Relaxed structures from a DFT study of the reaction RuCp2 → Ru(C5H5)* + C5H5* (dissociative adsorption) on bare Cu(111)

They can include metastable forms and reference structures, such as a clean host or a free molecule. Learned potentials proposed many of the starting structures, and made any amorphous part.

A slab (C10Cu64H10Ru), relaxed in r2SCAN+rVV10 with the first 32 atoms held:
85
Lattice="10.07 0 0 -5.035 8.7209 0 0 0 25" pbc="T T F"
Cu 0 1.454 6
Cu 2.518 1.454 6
Cu 5.035 1.454 6
Cu 7.553 1.454 6
Cu -1.259 3.634 6
Cu 1.259 3.634 6
Cu 3.776 3.634 6
Cu 6.294 3.634 6
Cu -2.517 5.814 6
Cu 0 5.814 6
Cu 2.517 5.814 6
Cu 5.035 5.814 6
Cu -3.776 7.994 6
Cu -1.259 7.994 6
Cu 1.259 7.994 6
Cu 3.776 7.994 6
Cu 1.259 0.727 8.056
Cu 3.776 0.727 8.056
Cu 6.294 0.727 8.056
Cu 8.811 0.727 8.056
Cu 0 2.907 8.056
Cu 2.517 2.907 8.056
Cu 5.035 2.907 8.056
Cu 7.552 2.907 8.056
Cu -1.259 5.087 8.056
Cu 1.259 5.087 8.056
Cu 3.776 5.087 8.056
Cu 6.294 5.087 8.056
Cu -2.518 7.267 8.056
Cu 0 7.267 8.056
Cu 2.518 7.267 8.056
Cu 5.035 7.267 8.056
Cu 2.511 0.008 10.095
Cu 5.029 0.007 10.096
Cu 7.546 0.007 10.096
Cu 10.063 0.008 10.095
Cu 1.252 2.191 10.098
Cu 3.767 2.18 10.093
Cu 6.287 2.19 10.131
Cu 8.807 2.179 10.093
Cu -0.01 4.365 10.095
Cu 2.514 4.365 10.095
Cu 5.042 4.352 10.127
Cu 7.533 4.351 10.127
Cu -1.262 6.544 10.084
Cu 3.766 6.544 10.084
Cu 6.287 6.542 10.093
Cu 1.252 6.567 10.114
Cu 4.965 1.446 12.149
Cu 0.011 1.453 12.136
Cu 2.489 1.453 12.137
Cu -1.235 3.625 12.137
Cu 1.251 3.644 12.138
Cu 3.736 3.625 12.137
Cu -2.511 5.833 12.105
Cu -0.007 5.822 12.122
Cu 2.508 5.821 12.123
Cu 5.012 5.833 12.107
Cu -3.785 8 12.139
Cu -1.288 7.987 12.113
Cu 3.788 7.987 12.113
Cu 7.605 1.445 12.151
Cu 1.251 8.039 12.182
Cu 6.285 3.574 12.274
H 6.288 4.772 13.634
Ru 6.282 1.837 14.256
H 1.273 7.475 14.286
C 6.294 4.031 14.516
C 1.254 8.39 14.87
H -1.579 4.271 15.003
H 4.108 4.289 15.037
H 4.104 0.075 15.107
H 8.458 0.117 15.176
C 5.124 0.34 15.347
C 7.468 4.35 15.346
C 7.427 0.363 15.383
C 5.137 4.359 15.365
C 5.54 1.365 16.255
C 6.961 1.379 16.278
C 5.594 4.768 16.587
C 7.032 4.764 16.574
H 4.892 2.033 16.799
H 7.578 2.06 16.841
H -2.408 5.043 17.409
H 4.981 5.052 17.432

A slab (C10Cu64H10Ru), relaxed in r2SCAN+rVV10 with the first 32 atoms held:
85
Lattice="10.07 0 0 -5.035 8.7209 0 0 0 25" pbc="T T F"
Cu 0 1.454 6
Cu 2.518 1.454 6
Cu 5.035 1.454 6
Cu 7.553 1.454 6
Cu -1.259 3.634 6
Cu 1.259 3.634 6
Cu 3.776 3.634 6
Cu 6.294 3.634 6
Cu -2.517 5.814 6
Cu 0 5.814 6
Cu 2.517 5.814 6
Cu 5.035 5.814 6
Cu -3.776 7.994 6
Cu -1.259 7.994 6
Cu 1.259 7.994 6
Cu 3.776 7.994 6
Cu 1.259 0.727 8.056
Cu 3.776 0.727 8.056
Cu 6.294 0.727 8.056
Cu 8.811 0.727 8.056
Cu 0 2.907 8.056
Cu 2.517 2.907 8.056
Cu 5.035 2.907 8.056
Cu 7.552 2.907 8.056
Cu -1.259 5.087 8.056
Cu 1.259 5.087 8.056
Cu 3.776 5.087 8.056
Cu 6.294 5.087 8.056
Cu -2.518 7.267 8.056
Cu 0 7.267 8.056
Cu 2.518 7.267 8.056
Cu 5.035 7.267 8.056
Cu 2.507 0.002 10.095
Cu 5.032 0 10.083
Cu 7.545 0.006 10.096
Cu 10.057 0.002 10.098
Cu -1.26 2.188 10.096
Cu 1.248 2.183 10.096
Cu 3.771 2.185 10.093
Cu 6.29 2.2 10.125
Cu -0.01 4.361 10.094
Cu 2.508 4.368 10.085
Cu 5.044 4.36 10.127
Cu 7.54 4.361 10.131
Cu -3.781 6.549 10.096
Cu -1.269 6.541 10.094
Cu 1.236 6.534 10.109
Cu 3.773 6.541 10.097
Cu 0.003 1.45 12.138
Cu 5.019 1.434 12.103
Cu 7.573 1.439 12.131
Cu 2.507 1.457 12.138
Cu 1.266 3.627 12.119
Cu 3.744 3.643 12.106
Cu 2.509 5.818 12.125
Cu 5.025 5.848 12.148
Cu -2.544 5.876 12.15
Cu -3.792 8.021 12.134
Cu -1.265 8.018 12.109
Cu 1.249 7.993 12.124
Cu 3.765 7.996 12.139
Cu -1.23 3.605 12.163
Cu -0.03 5.799 12.163
Cu 6.328 3.667 12.267
H 5.291 3.026 13.634
Ru -2.286 4.536 14.265
H 0.528 5.738 14.379
C 5.955 3.33 14.522
H 6.958 1.317 14.818
H -1.582 7.361 14.816
C -0.364 5.494 14.945
C 6.348 2.105 15.241
H 4.579 4.976 15.227
C -1.465 6.357 15.199
C 5.088 4.052 15.467
H 0.02 3.386 15.592
C -0.617 4.257 15.618
C -2.354 5.696 16.106
C -1.822 4.404 16.377
C 5.805 2.143 16.496
H -3.27 6.102 16.504
C 5.031 3.348 16.636
H 7.791 3.648 16.994
H 5.936 1.394 17.266
H 4.491 3.64 17.528

A slab (C10Cu64H10Ru), relaxed in r2SCAN+rVV10 with the first 32 atoms held:
85
Lattice="10.07 0 0 -5.035 8.7209 0 0 0 25" pbc="T T F"
Cu 0 1.454 6
Cu 2.518 1.454 6
Cu 5.035 1.454 6
Cu 7.553 1.454 6
Cu -1.259 3.634 6
Cu 1.259 3.634 6
Cu 3.776 3.634 6
Cu 6.294 3.634 6
Cu -2.517 5.814 6
Cu 0 5.814 6
Cu 2.517 5.814 6
Cu 5.035 5.814 6
Cu -3.776 7.994 6
Cu -1.259 7.994 6
Cu 1.259 7.994 6
Cu 3.776 7.994 6
Cu 1.259 0.727 8.056
Cu 3.776 0.727 8.056
Cu 6.294 0.727 8.056
Cu 8.811 0.727 8.056
Cu 0 2.907 8.056
Cu 2.517 2.907 8.056
Cu 5.035 2.907 8.056
Cu 7.552 2.907 8.056
Cu -1.259 5.087 8.056
Cu 1.259 5.087 8.056
Cu 3.776 5.087 8.056
Cu 6.294 5.087 8.056
Cu -2.518 7.267 8.056
Cu 0 7.267 8.056
Cu 2.518 7.267 8.056
Cu 5.035 7.267 8.056
Cu 2.509 0.004 10.101
Cu 5.026 0.003 10.097
Cu 7.545 0.005 10.102
Cu 10.062 0.003 10.098
Cu 1.252 2.185 10.098
Cu 3.767 2.186 10.097
Cu 6.288 2.185 10.111
Cu 8.8 2.186 10.113
Cu -0.008 4.364 10.102
Cu 2.51 4.367 10.094
Cu 5.027 4.365 10.102
Cu 7.545 4.363 10.11
Cu -1.266 6.546 10.097
Cu 1.253 6.543 10.094
Cu 3.767 6.543 10.094
Cu 6.284 6.546 10.097
Cu 7.541 1.443 12.149
Cu 0.002 1.452 12.126
Cu 2.507 1.459 12.142
Cu 5.012 1.453 12.125
Cu -1.258 3.648 12.147
Cu 1.257 3.64 12.132
Cu 3.76 3.64 12.134
Cu 6.273 3.646 12.143
Cu -2.528 5.833 12.126
Cu -0.006 5.825 12.132
Cu 2.508 5.819 12.139
Cu 5.021 5.824 12.134
Cu -3.786 8 12.142
Cu -1.27 8 12.142
Cu 1.245 7.991 12.13
Cu 3.77 7.99 12.131
H 7.152 0.561 14.98
C 7.371 1.619 14.983
H -0.454 1.673 14.954
C 8.677 2.209 14.977
H 5.334 2.56 15.03
C 6.407 2.679 15.018
C -1.549 3.633 15
C 7.117 3.923 15.026
H -0.75 4.36 15.008
H 6.673 4.908 15.048
Ru 7.646 2.783 16.808
H 8.555 0.634 18.562
H 5.933 1.258 18.615
C 8.141 1.629 18.59
C 6.752 1.96 18.618
C -1.185 2.848 18.601
H -0.11 2.935 18.584
C 6.638 3.384 18.646
C -2.114 3.932 18.635
H -1.864 4.982 18.648
H 5.717 3.946 18.667

A slab (C10Cu64H10Ru), relaxed in r2SCAN+rVV10 with the first 32 atoms held:
85
Lattice="10.07 0 0 -5.035 8.7209 0 0 0 25" pbc="T T F"
Cu 0 1.454 6
Cu 2.518 1.454 6
Cu 5.035 1.454 6
Cu 7.552 1.454 6
Cu -1.259 3.634 6
Cu 1.259 3.634 6
Cu 3.776 3.634 6
Cu 6.294 3.634 6
Cu -2.518 5.814 6
Cu 0 5.814 6
Cu 2.518 5.814 6
Cu 5.035 5.814 6
Cu -3.776 7.994 6
Cu -1.259 7.994 6
Cu 1.259 7.994 6
Cu 3.776 7.994 6
Cu 1.259 0.727 8.056
Cu 3.776 0.727 8.056
Cu 6.294 0.727 8.056
Cu 8.811 0.727 8.056
Cu 0 2.907 8.056
Cu 2.518 2.907 8.056
Cu 5.035 2.907 8.056
Cu 7.552 2.907 8.056
Cu -1.259 5.087 8.056
Cu 1.259 5.087 8.056
Cu 3.776 5.087 8.056
Cu 6.294 5.087 8.056
Cu -2.518 7.267 8.056
Cu 0 7.267 8.056
Cu 2.518 7.267 8.056
Cu 5.035 7.267 8.056
Cu 2.508 0.004 10.099
Cu 5.026 0.006 10.103
Cu 7.545 0.006 10.104
Cu 10.063 0.004 10.099
Cu 1.251 2.187 10.095
Cu 3.769 2.184 10.103
Cu 6.286 2.184 10.123
Cu 8.803 2.184 10.103
Cu -0.006 4.366 10.096
Cu 2.507 4.366 10.096
Cu 5.028 4.365 10.102
Cu 7.543 4.365 10.103
Cu -1.265 6.544 10.096
Cu 1.251 6.543 10.096
Cu 3.767 6.544 10.096
Cu 6.286 6.547 10.099
Cu 0 1.457 12.133
Cu 2.5 1.457 12.133
Cu 5.012 1.454 12.148
Cu 7.558 1.451 12.15
Cu -1.259 3.645 12.125
Cu 1.249 3.64 12.14
Cu 3.756 3.646 12.125
Cu 6.282 3.654 12.146
Cu -2.526 5.827 12.134
Cu -0.01 5.82 12.139
Cu 2.507 5.82 12.14
Cu 5.023 5.827 12.134
Cu -3.786 8 12.143
Cu -1.275 7.994 12.134
Cu 1.249 7.989 12.125
Cu 3.773 7.992 12.133
C 6.147 0.932 14.985
H 8.39 1.059 14.973
C 7.435 1.564 14.978
H 4.079 1.809 15.013
C 5.149 1.961 15.002
C 7.231 2.983 15
C 5.819 3.229 15.012
H -2.064 3.736 14.998
H 5.343 4.198 15.029
H 0.927 8.588 14.971
Ru 6.37 2.112 16.799
C 6.151 0.897 18.592
H 8.389 0.983 18.583
C 7.444 1.504 18.593
H 4.103 1.805 18.612
C 5.174 1.939 18.609
C 7.267 2.921 18.611
C 5.864 3.19 18.621
H -2.016 3.659 18.617
H 5.405 4.167 18.634
H 0.912 8.558 18.581

A slab (C10Cu64H10Ru), relaxed in r2SCAN+rVV10 with the first 32 atoms held:
85
Lattice="10.07 0 0 -5.035 8.7209 0 0 0 25" pbc="T T F"
Cu 0 1.454 6
Cu 2.518 1.454 6
Cu 5.035 1.454 6
Cu 7.553 1.454 6
Cu -1.259 3.634 6
Cu 1.259 3.634 6
Cu 3.776 3.634 6
Cu 6.294 3.634 6
Cu -2.517 5.814 6
Cu 0 5.814 6
Cu 2.517 5.814 6
Cu 5.035 5.814 6
Cu -3.776 7.994 6
Cu -1.259 7.994 6
Cu 1.259 7.994 6
Cu 3.776 7.994 6
Cu 1.259 0.727 8.056
Cu 3.776 0.727 8.056
Cu 6.294 0.727 8.056
Cu 8.811 0.727 8.056
Cu 0 2.907 8.056
Cu 2.517 2.907 8.056
Cu 5.035 2.907 8.056
Cu 7.552 2.907 8.056
Cu -1.259 5.087 8.056
Cu 1.259 5.087 8.056
Cu 3.776 5.087 8.056
Cu 6.294 5.087 8.056
Cu -2.518 7.267 8.056
Cu 0 7.267 8.056
Cu 2.518 7.267 8.056
Cu 5.035 7.267 8.056
Cu 6.291 6.497 10.043
Cu 2.523 0.013 10.067
Cu 5.024 0.003 10.104
Cu 7.543 0.025 10.129
Cu 10.034 0.025 10.055
Cu 1.246 2.18 10.112
Cu 3.778 2.19 10.089
Cu 6.313 2.193 10.144
Cu -0.02 4.36 10.116
Cu 2.508 4.368 10.082
Cu 5.042 4.353 10.108
Cu 1.251 6.547 10.082
Cu 3.767 6.549 10.09
Cu -1.274 6.55 10.12
Cu -1.263 2.188 10.174
Cu 7.555 4.35 10.16
Cu -3.841 7.929 11.933
Cu 5.018 1.449 12.114
Cu 1.278 3.648 12.119
Cu 3.744 3.665 12.103
Cu 0.007 5.848 12.116
Cu 2.5 5.824 12.137
Cu 4.997 5.836 12.129
Cu 1.246 7.977 12.113
Cu 3.778 7.979 12.149
Cu 0.081 1.392 12.225
Cu 7.56 1.415 12.248
Cu 2.546 1.493 12.159
Cu -1.207 3.66 12.213
Cu 6.226 3.676 12.207
Cu -2.537 5.871 12.186
Cu -1.283 8.016 12.23
Ru -3.119 8.648 14.045
C 7.569 4.181 14.345
C 8.132 1.944 14.396
C 6.719 2.041 14.403
C -1.404 3.277 14.354
C 6.361 3.427 14.363
H -2.432 5.258 14.467
H 8.709 1.05 14.594
H 6.035 1.222 14.585
H -0.38 3.549 14.575
H 5.384 3.83 14.596
H 3.615 1.99 15.185
C 2.977 1.164 15.459
H -0.658 8.129 15.499
C -1.655 8.521 15.628
C 1.571 1.245 15.717
H 0.973 2.141 15.68
C -2.812 7.764 15.993
C -3.929 8.655 16.049
H -2.84 6.704 16.194
H 5.125 8.381 16.293

A slab (C10Cu64H10Ru), relaxed in r2SCAN+rVV10 with the first 32 atoms held:
85
Lattice="10.07 0 0 -5.035 8.7209 0 0 0 25" pbc="T T F"
Cu 0 1.454 6
Cu 2.518 1.454 6
Cu 5.035 1.454 6
Cu 7.553 1.454 6
Cu -1.259 3.634 6
Cu 1.259 3.634 6
Cu 3.776 3.634 6
Cu 6.294 3.634 6
Cu -2.517 5.814 6
Cu 0 5.814 6
Cu 2.517 5.814 6
Cu 5.035 5.814 6
Cu -3.776 7.994 6
Cu -1.259 7.994 6
Cu 1.259 7.994 6
Cu 3.776 7.994 6
Cu 1.259 0.727 8.056
Cu 3.776 0.727 8.056
Cu 6.294 0.727 8.056
Cu 8.811 0.727 8.056
Cu 0 2.907 8.056
Cu 2.517 2.907 8.056
Cu 5.035 2.907 8.056
Cu 7.552 2.907 8.056
Cu -1.259 5.087 8.056
Cu 1.259 5.087 8.056
Cu 3.776 5.087 8.056
Cu 6.294 5.087 8.056
Cu -2.518 7.267 8.056
Cu 0 7.267 8.056
Cu 2.518 7.267 8.056
Cu 5.035 7.267 8.056
Cu 10.024 0.029 10.042
Cu 2.525 0.009 10.067
Cu 5.038 0.008 10.086
Cu 7.545 0.02 10.106
Cu 1.252 2.17 10.122
Cu 3.765 2.18 10.106
Cu 6.308 2.201 10.144
Cu 5.045 4.35 10.132
Cu -0.016 4.352 10.116
Cu 2.513 4.358 10.082
Cu -1.27 6.54 10.11
Cu 1.256 6.537 10.081
Cu 3.773 6.537 10.089
Cu 6.292 6.508 10.057
Cu 8.796 2.198 10.16
Cu -2.519 4.362 10.174
Cu -3.875 7.989 11.934
Cu 5.01 1.457 12.114
Cu 1.285 3.636 12.119
Cu 3.747 3.643 12.12
Cu 0.013 5.836 12.116
Cu 2.51 5.806 12.136
Cu 1.263 7.964 12.096
Cu 3.769 7.963 12.125
Cu 0.025 1.424 12.189
Cu 2.512 1.432 12.237
Cu 7.543 1.387 12.205
Cu -1.217 3.68 12.213
Cu 6.258 3.673 12.249
Cu 5.015 5.836 12.153
Cu -2.538 5.93 12.221
Cu -1.215 8.013 12.152
Ru -2.878 8.219 14.042
C 8.663 2.258 14.344
C 7.399 1.604 14.364
C 6.389 2.62 14.407
C -1.625 3.663 14.355
C 7.027 3.883 14.399
H -0.445 1.768 14.464
H 7.247 0.558 14.593
H 5.336 2.449 14.588
H -0.868 4.403 14.579
H 6.552 4.837 14.595
H -0.248 8.675 15.185
H 2.913 1.886 15.507
C -1.28 8.524 15.459
C 2.765 0.824 15.632
H -1.416 6.298 15.669
C -1.901 7.26 15.711
C 1.537 0.187 15.997
C -3.272 7.497 16.044
H 0.6 0.683 16.204
H 6.061 6.747 16.287

A slab (C10Cu64H10Ru), relaxed in r2SCAN+rVV10 with the first 32 atoms held:
85
Lattice="10.07 0 0 -5.035 8.7209 0 0 0 25" pbc="T T F"
Cu 0 1.454 6
Cu 2.518 1.454 6
Cu 5.035 1.454 6
Cu 7.553 1.454 6
Cu -1.259 3.634 6
Cu 1.259 3.634 6
Cu 3.776 3.634 6
Cu 6.294 3.634 6
Cu -2.517 5.814 6
Cu 0 5.814 6
Cu 2.517 5.814 6
Cu 5.035 5.814 6
Cu -3.776 7.994 6
Cu -1.259 7.994 6
Cu 1.259 7.994 6
Cu 3.776 7.994 6
Cu 1.259 0.727 8.056
Cu 3.776 0.727 8.056
Cu 6.294 0.727 8.056
Cu 8.811 0.727 8.056
Cu 0 2.907 8.056
Cu 2.517 2.907 8.056
Cu 5.035 2.907 8.056
Cu 7.552 2.907 8.056
Cu -1.259 5.087 8.056
Cu 1.259 5.087 8.056
Cu 3.776 5.087 8.056
Cu 6.294 5.087 8.056
Cu -2.518 7.267 8.056
Cu 0 7.267 8.056
Cu 2.518 7.267 8.056
Cu 5.035 7.267 8.056
Cu 3.731 6.57 10.042
Cu 2.506 0 10.106
Cu 5.049 0.02 10.144
Cu 1.254 2.179 10.082
Cu 3.786 2.169 10.131
Cu 8.795 2.172 10.116
Cu 5.033 4.327 10.056
Cu -0.003 4.358 10.082
Cu 2.514 4.358 10.09
Cu 7.541 4.36 10.111
Cu -3.769 6.55 10.067
Cu -1.257 6.548 10.087
Cu 1.251 6.561 10.107
Cu 5.027 8.711 10.122
Cu 7.538 0.017 10.161
Cu 6.292 2.181 10.174
Cu 4.938 5.806 11.931
Cu 0.026 1.456 12.118
Cu 2.488 1.464 12.119
Cu 1.251 3.627 12.136
Cu -1.246 3.657 12.117
Cu 0.003 5.785 12.097
Cu 2.511 5.784 12.127
Cu -1.284 7.997 12.113
Cu 4.997 1.493 12.249
Cu 7.595 1.499 12.213
Cu 3.755 3.656 12.152
Cu 6.273 3.748 12.22
Cu -2.476 5.833 12.157
Cu 1.249 7.929 12.206
Cu -3.781 7.975 12.234
Cu 3.804 7.963 12.19
Ru 5.923 6.056 14.043
C 7.404 0.101 14.343
C 5.128 0.451 14.406
C 7.179 1.504 14.355
C 5.76 1.717 14.399
C 1.107 8.161 14.362
H 3.333 8.336 14.463
H 4.076 0.275 14.587
H 7.933 2.248 14.577
H 5.281 2.668 14.596
H 0.961 7.114 14.594
H -1.518 6.509 15.189
C -2.552 6.364 15.462
H -3.383 8.451 15.497
C -3.537 7.39 15.627
H 7.371 4.139 15.682
C 6.89 5.103 15.718
C 5.52 5.35 16.047
C 5.301 6.761 15.992
H 4.367 7.263 16.193
H 4.778 4.605 16.29

A slab (C10Cu64H10Ru), relaxed in r2SCAN+rVV10 with the first 32 atoms held:
85
Lattice="10.07 0 0 -5.035 8.7209 0 0 0 25" pbc="T T F"
Cu 0 1.454 6
Cu 2.518 1.454 6
Cu 5.035 1.454 6
Cu 7.552 1.454 6
Cu -1.259 3.634 6
Cu 1.259 3.634 6
Cu 3.776 3.634 6
Cu 6.294 3.634 6
Cu -2.518 5.814 6
Cu 0 5.814 6
Cu 2.518 5.814 6
Cu 5.035 5.814 6
Cu -3.776 7.994 6
Cu -1.259 7.994 6
Cu 1.259 7.994 6
Cu 3.776 7.994 6
Cu 1.259 0.727 8.056
Cu 3.776 0.727 8.056
Cu 6.294 0.727 8.056
Cu 8.811 0.727 8.056
Cu 0 2.907 8.056
Cu 2.518 2.907 8.056
Cu 5.035 2.907 8.056
Cu 7.552 2.907 8.056
Cu -1.259 5.087 8.056
Cu 1.259 5.087 8.056
Cu 3.776 5.087 8.056
Cu 6.294 5.087 8.056
Cu -2.518 7.267 8.056
Cu 0 7.267 8.056
Cu 2.518 7.267 8.056
Cu 5.035 7.267 8.056
Cu 0.021 0.02 10.026
Cu 2.512 0.007 10.091
Cu 7.533 0.012 10.069
Cu 1.251 2.187 10.097
Cu 3.775 2.189 10.093
Cu 6.298 2.19 10.131
Cu 8.793 2.188 10.146
Cu -0.028 4.348 10.122
Cu 2.505 4.372 10.094
Cu 5.044 4.359 10.129
Cu -1.281 6.533 10.113
Cu 1.251 6.536 10.105
Cu 3.773 6.516 10.071
Cu 6.286 6.534 10.13
Cu -0.005 8.717 10.078
Cu 7.544 4.361 10.179
Cu 3.856 8.024 11.95
Cu 0.022 1.44 12.142
Cu 4.998 1.437 12.115
Cu 2.512 1.466 12.145
Cu 1.269 3.623 12.117
Cu 3.734 3.63 12.119
Cu 0.007 5.819 12.116
Cu -3.781 8.039 12.126
Cu -1.281 8.028 12.101
Cu 1.203 7.993 12.149
Cu 7.548 1.356 12.22
Cu -1.237 3.599 12.249
Cu 6.241 3.594 12.209
Cu 2.506 5.823 12.205
Cu 4.978 5.848 12.196
Cu -2.529 5.877 12.211
Ru 2.841 7.648 14.036
C 6.638 3.588 14.349
C 6.474 5.002 14.34
C 8.047 3.314 14.395
C -1.335 4.551 14.402
C -2.307 5.607 14.36
H 5.533 5.529 14.465
H 8.485 2.343 14.589
H 5.855 2.878 14.583
H -0.279 4.68 14.598
H -2.117 6.645 14.597
H 0.228 7.12 15.196
H 2.155 5.243 15.518
C 1.257 7.301 15.463
C 2.275 6.309 15.636
H 6.365 0.81 15.657
C 1.843 8.584 15.706
C 3.486 6.981 15.992
C 3.222 8.385 16.034
H 4.436 6.511 16.197
H 8.975 0.436 16.266
